Relaxed structures: Pnma Co2Si(101) on F-43m CdS(110)

4 cells of Co2Si(101) on 5 of CdS(110), with [010] along [1-1-2]; the film is strained by +2.7% and −4.6% in the plane and +1.0% along its normal. The learned potential PET-MAD placed the film on the substrate, for up to three pairs of terminations. DFT then relaxed up to 6 Å on each side of the interface, with the rest of the substrate held and the rest of the film rigid, and the same atoms of each slab alone.

The interface (55 Cd, 96 Co, 55 S and 48 Si atoms), relaxed in r2SCAN+rVV10:
254
Lattice="4.1451 5.862 0 -12.4352 11.7241 0 0 0 48" pbc="T T F"
S -6.21 7.452 7.37
S -2.065 7.452 7.37
S 2.08 7.452 7.37
S -10.355 13.314 7.37
S -6.21 13.314 7.37
Cd 0.007 0.443 8.018
Cd -4.138 6.305 8.018
Cd 0.007 6.305 8.018
Cd -8.283 12.167 8.018
Cd -4.138 12.167 8.018
Cd -2.068 2.965 9.467
Cd 2.078 2.965 9.467
Cd -6.213 8.827 9.467
Cd -2.068 8.827 9.467
Cd -6.213 14.689 9.467
S -4.14 4.418 9.636
S 0.005 4.418 9.636
S -8.285 10.28 9.636
S -4.14 10.28 9.636
S -8.285 16.142 9.636
S -6.214 7.373 11.607
S -2.069 7.373 11.607
S 2.076 7.373 11.607
S -10.359 13.235 11.607
S -6.214 13.235 11.607
Cd 0.003 0.048 11.701
Cd -4.142 5.91 11.701
Cd 0.003 5.91 11.701
Cd -8.287 11.772 11.701
Cd -4.142 11.772 11.701
Cd -2.072 2.931 13.711
Cd 2.072 2.931 13.711
S -4.145 4.396 13.711
S 0 4.396 13.711
Cd -6.218 8.793 13.711
Cd -2.073 8.793 13.711
S -8.29 10.258 13.711
S -4.145 10.258 13.711
Cd -6.218 14.655 13.711
S -8.29 16.121 13.711
Cd 0 0 15.784
Cd -4.145 5.862 15.784
Cd 0 5.862 15.784
S -6.218 7.327 15.784
S -2.073 7.327 15.784
S 2.072 7.327 15.784
Cd -8.29 11.724 15.784
Cd -4.145 11.724 15.784
S -10.363 13.19 15.784
S -6.218 13.19 15.784
Cd -2.072 2.931 17.857
Cd 2.072 2.931 17.857
S -4.145 4.396 17.857
S 0 4.396 17.857
Cd -6.218 8.793 17.857
Cd -2.073 8.793 17.857
S -8.29 10.258 17.857
S -4.145 10.258 17.857
Cd -6.218 14.655 17.857
S -8.29 16.121 17.857
Cd 0 0 19.929
Cd -4.145 5.862 19.929
Cd 0 5.862 19.929
S -6.218 7.327 19.929
S -2.073 7.327 19.929
S 2.072 7.327 19.929
Cd -8.29 11.724 19.929
Cd -4.145 11.724 19.929
S -10.363 13.19 19.929
S -6.218 13.19 19.929
Cd -2.072 2.931 22.002
Cd 2.072 2.931 22.002
S -4.145 4.396 22.002
S 0 4.396 22.002
Cd -6.218 8.793 22.002
Cd -2.073 8.793 22.002
S -8.29 10.258 22.002
S -4.145 10.258 22.002
Cd -6.218 14.655 22.002
S -8.29 16.121 22.002
Cd -4.27 11.886 23.927
Cd -4.152 5.896 24.006
S -6.233 7.284 24.038
S -2.064 7.297 24.049
Cd -12.307 11.834 23.963
Cd 0.019 5.85 24.063
S 2.101 7.29 24.061
Cd -8.347 11.696 24.112
S -6.351 13.244 24.105
S -10.3 13.357 24.225
S -4.116 4.261 25.918
Cd -2.191 8.92 25.938
S -4.312 10.28 25.875
S -8.308 9.947 25.954
S -8.129 16.334 26.061
Cd -2.033 2.798 26.176
Cd 2.169 3.279 26.233
S -0.092 4.445 26.169
Cd -6.174 8.594 26.217
Cd -6.321 14.526 26.362
Cd -3.997 5.311 28.137
Cd -3.998 11.233 28.112
Cd -0.854 5.662 28.239
Cd -11.914 11.843 28.164
S -6.122 7.151 28.328
Cd -8.501 10.857 28.262
S -6.825 12.952 28.294
S 1.727 7.515 28.494
S -2.427 8.498 28.466
S -9.801 14.968 28.839
Co -8.143 13.936 29.746
Co -2.76 6.846 29.853
Co -1.091 9.423 29.892
Co -10.351 11.125 30.028
Co -3.638 9.191 30.069
Co -10.658 13.419 30.122
Co -0.904 1.12 30.199
Co -5.424 6.04 30.24
Co -6.086 8.37 30.208
Si -0.745 3.257 30.285
Si -8.248 7.791 30.285
Si -5.971 10.529 30.276
Co -8.616 16.221 30.307
Co 1.325 4.071 30.361
Si 1.134 6.221 30.375
Co 1.219 8.456 30.511
Co -6.14 12.753 30.46
Co -3.945 11.488 30.564
Co -0.888 5.375 30.726
Co -8.179 9.919 30.662
Si -3.431 4.855 30.833
Si -6.506 15.041 30.899
Si -8.656 12.178 30.989
Si -1.126 7.63 31.086
Si -4.332 7.518 31.55
Si -2.281 10.362 31.623
Si -11.72 11.905 31.666
Si -9.556 14.769 31.737
Co 0.41 2.445 32.058
Co 2.479 5.425 32.094
Co -6.857 6.921 32.081
Co -4.85 9.735 32.088
Co -1.862 3.896 32.407
Co -2.439 6.264 32.353
Co -0.293 9.234 32.36
Co -9.68 10.657 32.422
Co -7.016 11.244 32.395
Co -7.592 13.612 32.351
Co -4.982 14.15 32.408
Co 0.318 6.818 32.49
Si -1.726 1.728 32.564
Si 0.319 4.628 32.646
Si -6.973 9.055 32.589
Si -4.887 11.964 32.612
Co -4.873 5.714 32.83
Co -2.801 8.61 32.906
Co -10.057 12.98 32.923
Co -7.971 15.951 32.922
Co -3.161 10.935 33.716
Co -0.052 0.698 33.782
Co 2.024 3.608 33.771
Co -5.217 8.017 33.76
Si -3.186 4.687 34.095
Si -1.097 7.617 34.103
Si -8.346 11.994 34.109
Si -6.29 14.934 34.114
Co -0.446 3.043 34.295
Co -1.033 5.428 34.304
Co 1.648 5.966 34.328
Co -7.69 7.431 34.298
Co 1.069 8.365 34.299
Co -8.279 9.813 34.301
Co -5.626 10.369 34.306
Co -6.204 12.757 34.293
Co -3.218 6.831 34.617
Co -1.139 9.779 34.606
Co -10.47 11.222 34.646
Co -8.396 14.154 34.623
Si -5.742 6.218 34.933
Si -3.669 9.163 34.957
Si -10.927 13.551 34.975
Si -8.848 16.478 34.964
Si -1.472 1.563 35.696
Si 0.601 4.494 35.696
Si -6.653 8.89 35.696
Si -4.58 11.821 35.696
Co -1.954 3.892 36.04
Co 0.119 6.823 36.04
Co -7.135 11.22 36.04
Co -5.063 14.151 36.04
Co -4.163 5.301 36.399
Co -4.705 7.683 36.352
Co -2.091 8.232 36.399
Co -2.633 10.614 36.352
Co -11.959 12.08 36.352
Co -9.345 12.629 36.399
Co -9.887 15.011 36.352
Co -7.272 15.56 36.399
Si -2.019 6.051 36.544
Si 0.054 8.982 36.544
Si -9.273 10.448 36.544
Si -7.2 13.379 36.544
Co 0.086 2.706 36.867
Co 2.159 5.637 36.867
Co -7.168 7.102 36.867
Co -5.095 10.033 36.867
Co -0.338 5.039 37.719
Co 1.734 7.97 37.719
Co -7.592 9.436 37.719
Co -5.52 12.367 37.719
Si -5.494 6.095 38.103
Si -3.421 9.026 38.103
Si -10.675 13.422 38.103
Si -8.603 16.354 38.103
Co -2.786 4.443 38.295
Co -3.342 6.841 38.261
Co -0.714 7.374 38.295
Co -1.27 9.772 38.261
Co -10.596 11.237 38.261
Co -7.967 11.771 38.295
Co -8.524 14.168 38.261
Co -5.895 14.701 38.295
Co -0.374 0.941 38.561
Co 1.698 3.872 38.561
Co -5.556 8.268 38.561
Co -3.483 11.199 38.561
Si -0.818 3.219 38.889
Si 1.254 6.15 38.889
Si -8.072 7.615 38.889
Si -6 10.546 38.889
Si -1.868 5.978 39.789
Si 0.204 8.909 39.789
Si -9.122 10.374 39.789
Si -7.05 13.305 39.789
Co -4.26 5.31 40.041
Co -2.187 8.241 40.041
Co -9.441 12.637 40.041
Co -7.369 15.568 40.041
Co 0.175 4.689 40.248
Co 2.248 7.62 40.248
Co -7.079 9.085 40.248
Co -5.006 12.016 40.248
Co 0.797 2.35 40.294
Co 2.87 5.281 40.294
Co -6.457 6.746 40.294
Co -4.384 9.677 40.294
Si -4.331 7.495 40.41
Si -2.259 10.426 40.41
Si -11.585 11.891 40.41
Si -9.513 14.822 40.41
Co -2.064 3.988 40.661
Co 0.008 6.919 40.661
Co -7.246 11.316 40.661
Co -5.173 14.247 40.661

The strained slab of Pnma Co2Si(101) alone (96 Co and 48 Si atoms), relaxed in r2SCAN+rVV10:
144
Lattice="4.1451 5.862 0 -12.4352 11.7241 0 0 0 24" pbc="T T F"
Co -3.2 6.763 6.667
Co -1.116 9.697 6.664
Co -10.459 11.157 6.668
Co -8.366 14.096 6.665
Si -0.882 3.239 6.809
Si 1.222 6.152 6.805
Si -6.026 10.546 6.803
Si -3.994 13.5 6.81
Co -0.783 1.051 7.03
Co 1.28 3.968 7.029
Co -5.976 8.361 7.028
Co -3.888 11.312 7.03
Co -5.346 6.013 7.104
Co -3.28 8.95 7.093
Co -10.529 13.343 7.1
Co -8.461 16.276 7.096
Co -0.886 5.393 7.302
Co 1.173 8.304 7.303
Co -8.139 9.791 7.301
Co -6.082 12.699 7.302
Si -3.219 4.681 7.367
Si -1.184 7.631 7.412
Si -8.441 12.03 7.415
Si -6.325 14.938 7.364
Si -4.395 7.516 8.462
Si -2.32 10.444 8.46
Si -11.65 11.911 8.462
Si -9.573 14.842 8.459
Co 0.364 2.476 8.737
Co 2.438 5.406 8.735
Co -6.891 6.873 8.738
Co -4.815 9.802 8.735
Co -2.42 6.281 8.997
Co -0.336 9.223 8.996
Co -9.675 10.678 8.996
Co -7.59 13.619 8.997
Co -1.867 3.903 9.069
Co 0.206 6.835 9.075
Co -7.047 11.232 9.076
Co -4.976 14.162 9.068
Si -1.775 1.716 9.225
Si 0.297 4.648 9.223
Si -6.956 9.045 9.223
Si -4.884 11.974 9.225
Co -4.882 5.699 9.63
Co -2.802 8.626 9.624
Co -10.056 13.023 9.624
Co -7.991 15.957 9.63
Co -0.098 0.713 10.469
Co 1.975 3.644 10.466
Co -5.279 8.042 10.468
Co -3.206 10.97 10.467
Si -3.184 4.684 10.754
Si -1.109 7.614 10.756
Si -8.362 12.011 10.755
Si -6.293 14.943 10.755
Co -1.039 5.434 10.939
Co 1.037 8.367 10.94
Co -8.293 9.83 10.939
Co -6.217 12.764 10.94
Co -0.479 3.06 10.965
Co 1.592 5.991 10.965
Co -7.734 7.456 10.965
Co -5.661 10.388 10.965
Co -3.232 6.839 11.296
Co -1.159 9.77 11.297
Co -10.485 11.236 11.296
Co -8.414 14.166 11.297
Si -5.781 6.239 11.648
Si -3.705 9.169 11.645
Si -10.959 13.566 11.645
Si -8.889 16.497 11.648
Si -1.5 1.576 12.363
Si 0.572 4.507 12.363
Si -6.681 8.903 12.363
Si -4.609 11.834 12.363
Co -1.983 3.905 12.707
Co 0.09 6.836 12.707
Co -7.164 11.232 12.707
Co -5.091 14.163 12.707
Co -4.734 7.696 13.019
Co -2.661 10.627 13.019
Co -11.988 12.092 13.019
Co -9.915 15.024 13.019
Co -4.192 5.314 13.066
Co -2.12 8.245 13.066
Co -9.374 12.642 13.066
Co -7.301 15.573 13.066
Si -2.048 6.064 13.211
Si 0.025 8.995 13.211
Si -9.301 10.46 13.211
Si -7.229 13.391 13.211
Co 0.057 2.718 13.534
Co 2.13 5.649 13.534
Co -7.196 7.115 13.534
Co -5.124 10.046 13.534
Co -0.367 5.052 14.386
Co 1.706 7.983 14.386
Co -7.621 9.449 14.386
Co -5.548 12.38 14.386
Si -5.522 6.108 14.77
Si -3.45 9.039 14.77
Si -10.704 13.435 14.77
Si -8.631 16.366 14.77
Co -3.371 6.853 14.928
Co -1.299 9.784 14.928
Co -10.625 11.25 14.928
Co -8.552 14.181 14.928
Co -2.815 4.456 14.962
Co -0.742 7.387 14.962
Co -7.996 11.783 14.962
Co -5.924 14.714 14.962
Co -0.403 0.954 15.228
Co 1.67 3.885 15.228
Co -5.584 8.281 15.228
Co -3.512 11.212 15.228
Si -0.847 3.231 15.556
Si 1.225 6.162 15.556
Si -6.029 10.559 15.556
Si -3.956 13.49 15.556
Si -1.897 5.99 16.456
Si 0.175 8.921 16.456
Si -9.151 10.387 16.456
Si -7.078 13.318 16.456
Co -4.289 5.322 16.708
Co -2.216 8.253 16.708
Co -9.47 12.65 16.708
Co -7.397 15.581 16.708
Co 0.146 4.701 16.915
Co 2.219 7.632 16.915
Co -7.107 9.098 16.915
Co -5.035 12.029 16.915
Co 0.769 2.362 16.962
Co 2.841 5.293 16.962
Co -6.485 6.759 16.962
Co -4.413 9.69 16.962
Si -4.36 7.507 17.077
Si -2.288 10.438 17.077
Si -11.614 11.904 17.077
Si -9.541 14.835 17.077
Co -2.093 4.001 17.328
Co -0.02 6.932 17.328
Co -7.274 11.328 17.328
Co -5.202 14.259 17.328

The interface (55 Cd, 96 Co, 55 S and 48 Si atoms), relaxed in r2SCAN+rVV10:
254
Lattice="4.1451 5.862 0 -12.4352 11.7241 0 0 0 48" pbc="T T F"
S -6.21 7.452 7.228
S -2.065 7.452 7.228
S 2.08 7.452 7.228
S -10.355 13.314 7.228
S -6.21 13.314 7.228
Cd 0.007 0.443 7.877
Cd -4.138 6.305 7.877
Cd 0.007 6.305 7.877
Cd -8.283 12.167 7.877
Cd -4.138 12.167 7.877
Cd -2.068 2.965 9.325
Cd 2.078 2.965 9.325
Cd -6.213 8.827 9.325
Cd -2.068 8.827 9.325
Cd -6.213 14.689 9.325
S -4.14 4.418 9.494
S 0.005 4.418 9.494
S -8.285 10.28 9.494
S -4.14 10.28 9.494
S -8.285 16.142 9.494
S -6.214 7.373 11.465
S -2.069 7.373 11.465
S 2.076 7.373 11.465
S -10.359 13.235 11.465
S -6.214 13.235 11.465
Cd 0.003 0.048 11.559
Cd -4.142 5.91 11.559
Cd 0.003 5.91 11.559
Cd -8.287 11.772 11.559
Cd -4.142 11.772 11.559
Cd -2.072 2.931 13.57
Cd 2.072 2.931 13.57
S -4.145 4.396 13.57
S 0 4.396 13.57
Cd -6.218 8.793 13.57
Cd -2.073 8.793 13.57
S -8.29 10.258 13.57
S -4.145 10.258 13.57
Cd -6.218 14.655 13.57
S -8.29 16.121 13.57
Cd 0 0 15.642
Cd -4.145 5.862 15.642
Cd 0 5.862 15.642
S -6.218 7.327 15.642
S -2.073 7.327 15.642
S 2.072 7.327 15.642
Cd -8.29 11.724 15.642
Cd -4.145 11.724 15.642
S -10.363 13.19 15.642
S -6.218 13.19 15.642
Cd -2.072 2.931 17.715
Cd 2.072 2.931 17.715
S -4.145 4.396 17.715
S 0 4.396 17.715
Cd -6.218 8.793 17.715
Cd -2.073 8.793 17.715
S -8.29 10.258 17.715
S -4.145 10.258 17.715
Cd -6.218 14.655 17.715
S -8.29 16.121 17.715
Cd 0 0 19.787
Cd -4.145 5.862 19.787
Cd 0 5.862 19.787
S -6.218 7.327 19.787
S -2.073 7.327 19.787
S 2.072 7.327 19.787
Cd -8.29 11.724 19.787
Cd -4.145 11.724 19.787
S -10.363 13.19 19.787
S -6.218 13.19 19.787
Cd -2.072 2.931 21.86
Cd 2.072 2.931 21.86
S -4.145 4.396 21.86
S 0 4.396 21.86
Cd -6.218 8.793 21.86
Cd -2.073 8.793 21.86
S -8.29 10.258 21.86
S -4.145 10.258 21.86
Cd -6.218 14.655 21.86
S -8.29 16.121 21.86
S -2.122 7.266 23.842
Cd 0.045 0.096 23.883
Cd -4.242 5.925 23.852
Cd -0.028 5.888 23.883
S 2.047 7.3 23.902
Cd -8.297 11.744 23.886
Cd -4.134 11.769 23.903
S -6.234 13.194 23.927
S -6.257 7.422 24.045
S -10.299 13.277 24.062
S -0.036 4.195 25.737
S -4.28 4.277 25.745
Cd -2.156 8.654 25.949
S -8.277 10.163 25.869
S -4.144 10.25 25.936
Cd -2.176 2.914 25.972
Cd -6.262 14.697 25.954
S -8.249 16.385 26.059
Cd -10.229 14.799 26.17
Cd -6.174 8.759 26.262
Cd -9.074 11.6 27.743
S -2.288 7.007 27.805
Cd -4.452 5.431 27.93
Cd -0.134 5.429 27.9
S -7.308 13.636 28.002
S 1.611 7.303 28.055
Cd 4.018 5.881 28.283
Cd -3.768 10.879 28.305
S -5.818 7.922 28.742
S 1.58 3.2 28.854
Si 0.318 8.156 29.736
Si -9.002 9.535 29.818
Si -6.692 12.416 29.77
Si -1.819 5.118 29.911
Co -2.06 7.51 29.998
Co -7.208 14.74 30.013
Co -6.224 6.052 30.084
Co 0.959 1.568 30.209
Co 0.167 3.985 30.243
Co 2.881 4.356 30.242
Co -4.062 4.484 30.205
Co -4.395 8.868 30.23
Co -9.357 11.754 30.181
Co 2.252 6.919 30.265
Co -7.092 8.4 30.336
Si -2.197 9.689 30.486
Co -4.969 11.237 30.465
Si -11.508 11.049 30.584
Si -9.334 13.94 30.649
Si -4.124 6.69 30.66
Co -0.185 6.334 30.964
Co -7.413 10.679 30.976
Co -2.253 3.314 31.072
Co -5.325 13.621 31.066
Co -0.561 8.613 31.833
Si -3.521 12.552 31.818
Co -7.717 12.967 31.816
Si -0.436 2.29 31.871
Si 1.563 5.243 31.864
Co -2.576 5.676 31.919
Co -9.864 10.044 31.877
Si -5.678 9.636 31.996
Co -5.109 5.113 32.242
Co 3.688 5.991 32.163
Co -2.991 8.049 32.247
Co -3.521 10.399 32.242
Co -8.167 15.336 32.242
Co 1.648 3.083 32.252
Co -5.601 7.484 32.267
Co -10.252 12.413 32.281
Co -0.539 4.451 32.602
Co 1.525 7.366 32.623
Co -7.8 8.841 32.636
Co -5.696 11.797 32.664
Si -3.149 3.877 33.038
Si -1.001 6.801 33.015
Si -8.278 11.189 32.996
Si -6.231 14.127 33.05
Si -4.028 6.557 33.661
Si -1.93 9.473 33.669
Si -11.316 10.95 33.659
Si -9.207 13.873 33.658
Co 0.664 1.535 33.972
Co 2.773 4.482 33.974
Co -4.472 8.882 33.999
Co -2.423 11.801 33.984
Co -1.506 2.949 34.367
Co -2.055 5.331 34.388
Co 0.569 5.867 34.385
Co 0.012 8.255 34.385
Co -9.32 9.733 34.386
Co -6.681 10.277 34.382
Co -7.262 12.65 34.381
Co -4.608 13.213 34.396
Si 0.655 3.688 34.53
Si 2.716 6.628 34.536
Si -6.596 8.093 34.539
Si -4.525 11.03 34.56
Co -4.532 4.756 34.876
Co -2.46 7.679 34.873
Co -9.727 12.075 34.868
Co -7.646 15.005 34.875
Co -4.894 7.074 35.739
Co -2.822 10.005 35.739
Co -12.148 11.471 35.739
Co -10.076 14.402 35.739
Si -2.824 3.737 36.075
Si -0.752 6.668 36.075
Si -8.006 11.065 36.075
Si -5.933 13.996 36.075
Co -0.114 2.106 36.259
Co -0.676 4.489 36.253
Co 1.958 5.037 36.259
Co 1.397 7.42 36.253
Co -7.929 8.886 36.253
Co -5.296 9.434 36.259
Co -5.857 11.817 36.253
Co -3.223 12.365 36.259
Co -2.881 5.892 36.603
Co -0.809 8.823 36.603
Co -10.135 10.288 36.603
Co -8.062 13.219 36.603
Si -5.43 5.29 36.931
Si -3.358 8.221 36.931
Si -10.611 12.618 36.931
Si -8.539 15.549 36.931
Si 0.943 3.562 37.62
Si 3.016 6.493 37.62
Si -6.311 7.958 37.62
Si -4.238 10.889 37.62
Co -1.618 2.965 37.999
Co 0.454 5.896 37.999
Co -6.8 10.292 37.999
Co -4.727 13.223 37.999
Co -4.361 6.737 38.348
Co -2.288 9.668 38.348
Co -11.615 11.134 38.348
Co -9.542 14.065 38.348
Co -3.859 4.37 38.362
Co -1.786 7.301 38.362
Co -9.04 11.697 38.362
Co -6.967 14.628 38.362
Si -1.677 5.124 38.542
Si 0.395 8.055 38.542
Si -8.931 9.52 38.542
Si -6.859 12.451 38.542
Co 0.455 1.755 38.804
Co 2.527 4.686 38.804
Co -4.727 9.082 38.804
Co -2.654 12.013 38.804
Co 0.038 4.099 39.643
Co 2.111 7.03 39.643
Co -7.216 8.496 39.643
Co -5.143 11.427 39.643
Co -2.397 3.54 40.149
Si -5.173 5.126 40.145
Co -0.325 6.471 40.149
Si -3.101 8.057 40.145
Co -7.579 10.868 40.149
Si -10.355 12.453 40.145
Co -5.506 13.799 40.149
Si -8.282 15.384 40.145
Co -3.047 5.867 40.184
Co -0.975 8.799 40.184
Co -10.301 10.264 40.184
Co -8.229 13.195 40.184
Co 1.959 2.948 40.498
Co 4.032 5.879 40.498
Co -5.295 7.345 40.498
Co -3.222 10.276 40.498
Si -0.503 2.315 40.8
Si 1.569 5.246 40.8
Si -5.685 9.642 40.8
Si -3.612 12.573 40.8

The strained slab of Pnma Co2Si(101) alone (96 Co and 48 Si atoms), relaxed in r2SCAN+rVV10:
144
Lattice="4.1451 5.862 0 -12.4352 11.7241 0 0 0 24" pbc="T T F"
Si -1.742 5.131 6.49
Si 0.333 8.062 6.491
Si -8.996 9.528 6.49
Si -6.922 12.458 6.491
Co -4.184 4.513 6.796
Co -2.112 7.445 6.796
Co -9.365 11.841 6.796
Co -7.294 14.771 6.796
Co 0.823 1.612 7.112
Co 0.149 3.894 7.14
Co 2.897 4.543 7.111
Si -4.314 6.741 7.109
Co 2.224 6.826 7.14
Co -7.105 8.291 7.14
Co -4.357 8.94 7.111
Si -2.242 9.672 7.109
Si -11.568 11.137 7.108
Co -5.032 11.222 7.14
Co -2.284 11.871 7.111
Si -9.496 14.068 7.11
Co -2.288 3.349 7.656
Co -0.215 6.279 7.655
Co -7.47 10.676 7.656
Co -5.397 13.607 7.656
Co -2.663 5.702 8.51
Co -0.59 8.633 8.509
Co -9.917 10.099 8.509
Co -7.844 13.03 8.51
Si -0.553 2.325 8.738
Si 1.52 5.256 8.737
Si -5.734 9.653 8.737
Si -3.662 12.584 8.737
Co -5.103 5.108 8.947
Co -3.03 8.039 8.947
Co -10.284 12.436 8.947
Co -8.212 15.367 8.947
Co 1.621 3.089 8.957
Co 3.694 6.019 8.956
Co -5.632 7.485 8.956
Co -3.56 10.416 8.956
Co -0.611 4.489 9.311
Co 1.462 7.419 9.31
Co -7.865 8.885 9.311
Co -5.792 11.816 9.31
Si -3.146 3.89 9.684
Si -1.073 6.82 9.684
Si -8.327 11.217 9.684
Si -6.255 14.148 9.684
Si -4.049 6.553 10.36
Si -1.976 9.484 10.36
Si -11.303 10.949 10.36
Si -9.23 13.88 10.36
Co 0.681 1.552 10.692
Co 2.754 4.483 10.692
Co -4.5 8.879 10.692
Co -2.427 11.81 10.692
Co -1.533 2.961 11.061
Co -2.105 5.344 11.059
Co 0.539 5.892 11.062
Co -0.033 8.275 11.059
Co -9.359 9.74 11.059
Co -6.714 10.288 11.062
Co -7.286 12.671 11.059
Co -4.642 13.219 11.062
Si 0.623 3.71 11.23
Si 2.695 6.641 11.23
Si -6.631 8.107 11.23
Si -4.559 11.038 11.23
Co -4.56 4.757 11.573
Co -2.488 7.688 11.573
Co -9.742 12.085 11.573
Co -7.669 15.016 11.573
Co -4.93 7.085 12.428
Co -2.858 10.016 12.428
Co -10.112 14.412 12.428
Co -8.039 17.343 12.428
Si -2.86 3.748 12.764
Si -0.788 6.679 12.764
Si -8.041 11.076 12.764
Si -5.969 14.007 12.764
Co -0.15 2.117 12.948
Co -0.711 4.5 12.942
Co 1.922 5.048 12.948
Co 1.361 7.431 12.942
Co -7.965 8.896 12.942
Co -5.332 9.444 12.948
Co -5.893 11.827 12.942
Co -3.259 12.376 12.948
Co -2.917 5.902 13.292
Co -0.844 8.833 13.292
Co -10.171 10.299 13.292
Co -8.098 13.23 13.292
Si -5.466 5.301 13.62
Si -3.394 8.232 13.62
Si -10.647 12.629 13.62
Si -8.575 15.56 13.62
Si 0.907 3.572 14.309
Si 2.98 6.503 14.309
Si -6.347 7.969 14.309
Si -4.274 10.9 14.309
Co -1.654 2.975 14.688
Co 0.418 5.906 14.688
Co -6.835 10.303 14.688
Co -4.763 13.234 14.688
Co -4.397 6.748 15.037
Co -2.324 9.679 15.037
Co -11.651 11.145 15.037
Co -9.578 14.075 15.037
Co -3.894 4.38 15.051
Co -1.822 7.311 15.051
Co -9.076 11.708 15.051
Co -7.003 14.639 15.051
Si -1.713 5.134 15.231
Si 0.359 8.065 15.231
Si -8.967 9.531 15.231
Si -6.894 12.462 15.231
Co 0.419 1.766 15.493
Co 2.491 4.697 15.493
Co -4.763 9.093 15.493
Co -2.69 12.024 15.493
Co 0.002 4.11 16.332
Co 2.075 7.041 16.332
Co -7.251 8.507 16.332
Co -5.179 11.438 16.332
Co -2.433 3.551 16.838
Si -5.209 5.136 16.834
Co -0.361 6.482 16.838
Si -3.137 8.068 16.834
Co -7.615 10.878 16.838
Si -10.391 12.464 16.834
Co -5.542 13.809 16.838
Si -8.318 15.395 16.834
Co -3.083 5.878 16.873
Co -1.011 8.809 16.873
Co -10.337 10.275 16.873
Co -8.265 13.206 16.873
Co 1.923 2.959 17.188
Co 3.996 5.89 17.188
Co -5.331 7.355 17.188
Co -3.258 10.286 17.188
Si -0.539 2.326 17.489
Si 1.533 5.257 17.489
Si -5.72 9.653 17.489
Si -3.648 12.584 17.489
